Relaxed point defects in Sr2SnO4 (Cmce)

Each is one defect in a periodic cell, named by the atoms that it adds and removes. Nearby atoms may have rearranged, and its site needn't be the most stable one. Unless it was free, the lattice is the bulk crystal's, which may come from another functional.

One interstitial Co atom (CoO48Sn12Sr24, atomic moments summing to 1 μB), loosely relaxed in r2SCAN:
85
Lattice="0 0 -11.6118 8.5783 6.2671 -5.8059 8.5783 -6.2671 -5.8059" pbc="T T T"
O 15.75 -0.307 -21.743
O 14.359 1.986 -20.62
Sn 14.301 -0.034 -20.321
O 14.247 -2.06 -20.042
O 12.84 0.191 -18.874
O 15.714 0.092 -18.84
O 11.534 -2.057 -17.631
Sr 14.255 -1.813 -17.483
Sn 11.399 -0.027 -17.392
Sr 8.608 1.851 -17.4
Sn 8.57 6.247 -17.4
Sr 14.301 1.609 -17.317
O 11.26 1.994 -17.158
O 8.545 -4.243 -17.044
O 7.188 -0.07 -16.01
O 12.876 -0.106 -15.959
O 10.016 -0.358 -15.91
O 15.745 -0.238 -15.935
O 8.818 2.078 -14.89
Sr 5.63 1.898 -14.753
O 11.207 -4.179 -14.595
Sr 11.392 1.858 -14.631
Sr 8.532 -4.397 -14.476
Sr 5.75 -1.887 -14.506
Sn 14.303 0.021 -14.481
Sn 8.566 0.075 -14.501
Sr 11.518 -1.809 -14.432
Sr 8.604 4.412 -14.419
O 8.371 -1.96 -14.181
O 14.178 -2.005 -14.214
O 7.101 0.616 -13.176
O 12.842 0.294 -13.068
O 9.99 0.182 -13.016
O 15.692 0.174 -13.006
O 4.181 0.605 -13.028
O 5.113 -2.563 -12.267
O 11.488 -2.005 -11.882
O 8.662 4.185 -11.829
Sr 2.845 -1.882 -11.671
Sr 8.928 -1.892 -11.721
Sr 14.28 -1.821 -11.686
Sn 5.668 0.404 -11.684
Sn 11.464 0.057 -11.585
Sn 8.593 6.211 -11.6
O 8.637 -4.272 -11.456
Sr 8.626 1.849 -11.45
Sr 14.327 1.827 -11.503
Sr 2.642 1.88 -11.413
O 11.435 2.075 -11.263
Co 6.216 -1.771 -11.2
O 6.021 2.238 -11.083
O 7.216 -0.493 -10.199
O 1.451 -0.233 -10.173
O 12.904 -0.199 -10.178
O 10.06 -0.172 -10.112
O 4.296 0.167 -10.099
O 11.389 -4.17 -9.141
O 5.827 -4.218 -8.936
O 8.474 1.958 -8.886
Sr 8.54 -4.414 -8.841
Sn 8.585 -0.106 -8.693
Sn 2.846 0.03 -8.699
Sr 11.478 1.875 -8.679
Sr 8.635 4.411 -8.65
Sr 11.44 -1.848 -8.599
Sr 5.782 1.871 -8.633
O 2.997 -2.026 -8.508
Sr 5.595 -1.865 -8.441
O 8.761 -2.112 -8.339
O 7.092 0.033 -7.29
O 1.406 0.06 -7.276
O 4.242 0.156 -7.189
O 9.982 0.165 -7.226
O 8.615 4.227 -6.136
O 5.706 -2.057 -5.901
Sr 2.852 -1.829 -5.835
Sr 8.526 -1.849 -5.824
Sn 5.711 0 -5.78
Sr 2.83 1.839 -5.81
O 5.726 2.056 -5.692
O 1.446 -0.191 -4.367
O 4.327 -0.154 -4.282
Sn 2.83 0.094 -2.889
O 2.774 -1.951 -2.625
O 1.369 0.324 -1.469

One interstitial Co atom (CoO48Sn12Sr24, charge +2, atomic moments summing to 2.9 μB), loosely relaxed in r2SCAN:
85
Lattice="0 0 -11.6118 8.5783 6.2671 -5.8059 8.5783 -6.2671 -5.8059" pbc="T T T"
O 15.701 -0.292 -21.745
Sn 14.237 0.046 -20.278
O 14.206 -1.997 -19.929
O 15.671 0.186 -18.799
O 12.833 0.465 -18.803
O 11.571 -1.977 -17.602
O 8.785 4.081 -17.555
Sn 11.416 0.093 -17.374
Sn 8.608 6.166 -17.375
Sr 14.196 -1.837 -17.335
Sr 14.406 1.87 -17.264
O 8.63 -4.329 -17.124
O 11.172 2.184 -16.985
O 9.994 -0.281 -15.968
O 7.143 0.02 -15.994
O 15.721 -0.156 -15.924
O 12.849 0.015 -15.914
Co 9.997 3.649 -15.95
O 8.834 2.188 -14.935
O 5.817 -4.225 -14.831
Sr 5.6 1.871 -14.656
Sr 5.801 -1.838 -14.585
Sr 8.525 -4.409 -14.55
Sr 11.441 -1.891 -14.498
Sn 14.318 -0.024 -14.473
Sn 8.588 0.091 -14.548
O 14.154 -2.063 -14.37
Sr 11.539 1.728 -14.414
O 11.248 4.085 -14.373
O 8.432 -1.979 -14.322
Sr 8.206 4.442 -14.106
O 10.008 0.141 -13.081
O 4.348 0.177 -13.138
O 7.182 0.464 -13.108
O 15.789 -0.059 -13.038
O 12.944 0.14 -12.965
O 5.801 -2 -11.989
Sr 3.212 -1.832 -12.01
O 11.44 -2.065 -11.911
Sr 8.583 -1.829 -11.741
Sr 14.197 -1.847 -11.702
O 8.577 4.229 -11.681
Sn 8.563 -6.239 -11.566
Sn 5.765 0.044 -11.645
Sn 11.428 -0.042 -11.599
Sr 2.91 1.86 -11.568
Sr 8.631 1.829 -11.462
Sr 14.366 1.808 -11.543
O 8.527 -4.201 -11.369
O 11.39 2.008 -11.41
O 5.604 2.042 -11.29
O 4.279 -0.284 -10.198
O 7.18 -0.208 -10.205
O 9.994 -0.215 -10.162
O 1.401 -0.548 -10.131
O 12.805 -0.205 -10.091
O 2.778 1.942 -8.997
O 8.601 2.007 -8.901
O 5.839 -4.24 -8.778
Sr 5.648 1.806 -8.769
Sr 11.379 1.826 -8.849
Sr 8.582 -4.441 -8.734
Sn 2.817 -0.094 -8.74
Sn 8.575 -0.043 -8.712
Sr 8.635 4.409 -8.677
Sr 5.797 -1.846 -8.608
Sr 11.414 -1.829 -8.569
O 8.574 -2.066 -8.4
O 4.233 -0.046 -7.29
O 1.377 0.12 -7.267
O 7.072 0.134 -7.332
O 10.007 0.147 -7.242
O 5.844 -2.06 -5.937
Sr 8.474 1.725 -5.896
Sr 2.79 -1.856 -5.829
Sr 8.556 -1.892 -5.815
Sn 5.686 -0.021 -5.837
Sr 2.843 1.829 -5.764
O 5.59 2.029 -5.723
O 4.264 -0.15 -4.402
O 1.414 -0.093 -4.336
O 2.897 2.065 -3.126
Sn 2.862 0.026 -2.934
O 2.853 -2.04 -2.828
O 1.495 0.118 -1.402

One interstitial Co atom (CoO48Sn12Sr24, charge +4, atomic moments summing to 4.7 μB), loosely relaxed in r2SCAN:
85
Lattice="0 0 -11.6118 8.5783 6.2671 -5.8059 8.5783 -6.2671 -5.8059" pbc="T T T"
O 15.676 -0.324 -21.774
O 14.349 2.031 -20.651
Sn 14.221 0.046 -20.266
O 14.207 -1.985 -19.907
O 15.69 0.231 -18.82
O 12.829 0.536 -18.752
O 11.565 -1.993 -17.584
Sn 11.422 0.031 -17.372
O 8.94 4.032 -17.43
Sn 8.606 6.177 -17.365
Sr 14.22 -1.848 -17.316
Sr 14.446 1.87 -17.272
O 8.591 -4.331 -17.157
O 11.12 2.301 -16.832
O 9.962 -0.228 -16
O 7.136 0.101 -15.975
Co 10.017 3.471 -15.952
O 15.697 -0.104 -15.944
O 12.815 0.091 -15.895
O 8.91 2.313 -15.071
Sr 8.521 -4.408 -14.551
Sr 5.772 -1.849 -14.612
Sr 5.569 1.875 -14.645
O 14.117 -2.069 -14.468
Sr 11.453 -1.894 -14.487
Sn 8.58 0.02 -14.55
Sn 14.333 -0.046 -14.464
O 11.148 4.045 -14.516
O 8.432 -2.003 -14.338
Sr 11.661 1.709 -14.279
Sr 8.209 4.527 -14.093
O 4.375 0.186 -13.161
O 15.837 -0.224 -13.053
O 10.022 0.185 -13.128
O 7.22 0.543 -13.13
O 12.97 0.069 -12.938
O 5.811 -1.989 -11.996
Sr 3.217 -1.755 -12.031
O 11.376 -2.061 -11.88
Sr 8.603 -1.836 -11.729
Sr 14.15 -1.846 -11.69
Sn 5.785 0.047 -11.66
O 8.537 4.235 -11.653
Sn 8.563 -6.225 -11.562
Sn 11.423 -0.043 -11.596
Sr 2.94 1.862 -11.58
Sr 14.367 1.802 -11.546
O 11.445 2.017 -11.483
O 8.578 -4.195 -11.375
Sr 8.607 1.825 -11.434
O 5.623 2.033 -11.285
O 4.251 -0.284 -10.219
O 7.181 -0.226 -10.204
O 9.978 -0.119 -10.179
O 1.348 -0.573 -10.081
O 12.769 -0.222 -10.059
O 2.739 1.949 -8.985
Sr 11.43 1.819 -8.882
Sn 2.813 -0.07 -8.752
Sr 5.679 1.798 -8.761
O 8.499 2.012 -8.835
Sr 8.608 -4.449 -8.714
O 5.836 -4.255 -8.662
Sn 8.583 -0.043 -8.714
Sr 8.63 4.417 -8.747
Sr 5.828 -1.839 -8.632
Sr 11.382 -1.837 -8.573
O 8.663 -2.062 -8.432
O 4.233 -0.173 -7.327
O 7.084 0.023 -7.322
O 1.404 0.052 -7.247
O 10.033 0.232 -7.235
Sr 8.367 1.695 -6.003
O 5.846 -2.062 -5.833
Sr 8.531 -1.901 -5.837
Sr 2.801 -1.83 -5.767
Sn 5.668 -0.035 -5.845
Sr 2.805 1.825 -5.767
O 5.624 2.017 -5.843
O 4.237 -0.078 -4.429
O 1.388 -0.105 -4.305
O 2.856 2.071 -3.101
O 2.892 -2.034 -2.857
Sn 2.861 0.042 -2.931
O 1.53 0.073 -1.351
